Relaxed surfaces of PIZn2 (I-42d)

Miller indices refer to the conventional cell with roughly a = 5.8 Å, c = 11.6 Å. A slab's termination, or an adsorbate's site, needn't be the most stable one. Unless it was free, the lattice is the bulk crystal's, which may come from another functional.

A (110) slab (6 I, 6 P and 12 Zn atoms), relaxed in r2SCAN:
24
Lattice="7.1737 0 0 -2.2435 6.8139 0 0 0 25.5478" pbc="T T F"
P 6.045 3.299 7.099
I 3.554 0.03 7.474
Zn -0.833 5.391 7.841
Zn 4.147 3.085 8.252
Zn 0.376 2.796 8.724
I 7.113 0.038 9.578
P 2.386 3.447 9.611
Zn 2.108 5.708 9.926
Zn 3.233 2.297 11.423
P 3.488 0.034 11.714
I 5.928 3.426 11.719
Zn -0.9 6.21 12.181
Zn 2.687 6.21 13.367
P 7.075 0.034 13.834
I 2.341 3.426 13.829
Zn -0.354 2.297 14.125
Zn -1.479 5.708 15.622
P 5.973 3.447 15.937
I 3.527 0.038 15.97
Zn 3.963 2.796 16.824
Zn 0.561 3.085 17.295
Zn 2.754 5.391 17.707
I 7.141 0.03 18.073
P 2.458 3.299 18.448

A (211) slab (8 I, 8 P and 16 Zn atoms), relaxed in r2SCAN with the first 11 atoms held:
32
Lattice="7.1737 0 0 -0.2216 11.0521 0 0 0 24.6007" pbc="T T F"
P 2.243 6.301 10.888
Zn 0.055 6.663 11.444
I 1.122 2.351 11.536
I 6.952 9.452 12.184
Zn 5.665 3.277 12.325
Zn 4.321 10.666 12.275
Zn 3.642 6.15 12.691
P 5.83 5.501 12.832
P 4.709 1.551 13.48
Zn 2.52 1.912 14.037
I 3.365 8.652 14.128
P 1.174 4.188 7.349
Zn 0.644 2.059 7.72
P 0.012 10.934 7.928
Zn 6.439 4.718 8.381
I 5.78 7.217 8.898
Zn 5.256 11.034 9.022
Zn 2.127 4.592 9.373
I 4.626 3.157 9.538
Zn 1.526 0.029 9.792
Zn 3.331 8.063 10.019
P 3.449 10.315 10.191
I 2.276 4.665 14.709
Zn 6.783 5.881 14.913
Zn 0.526 9.406 14.892
P 0.997 0.653 15.261
Zn 6.148 1.801 15.263
Zn 5.168 8.555 16.052
P 0.01 7.689 16.307
Zn 2.489 0.299 16.82
I 5.936 3.854 16.789
I 4.327 10.501 17.906
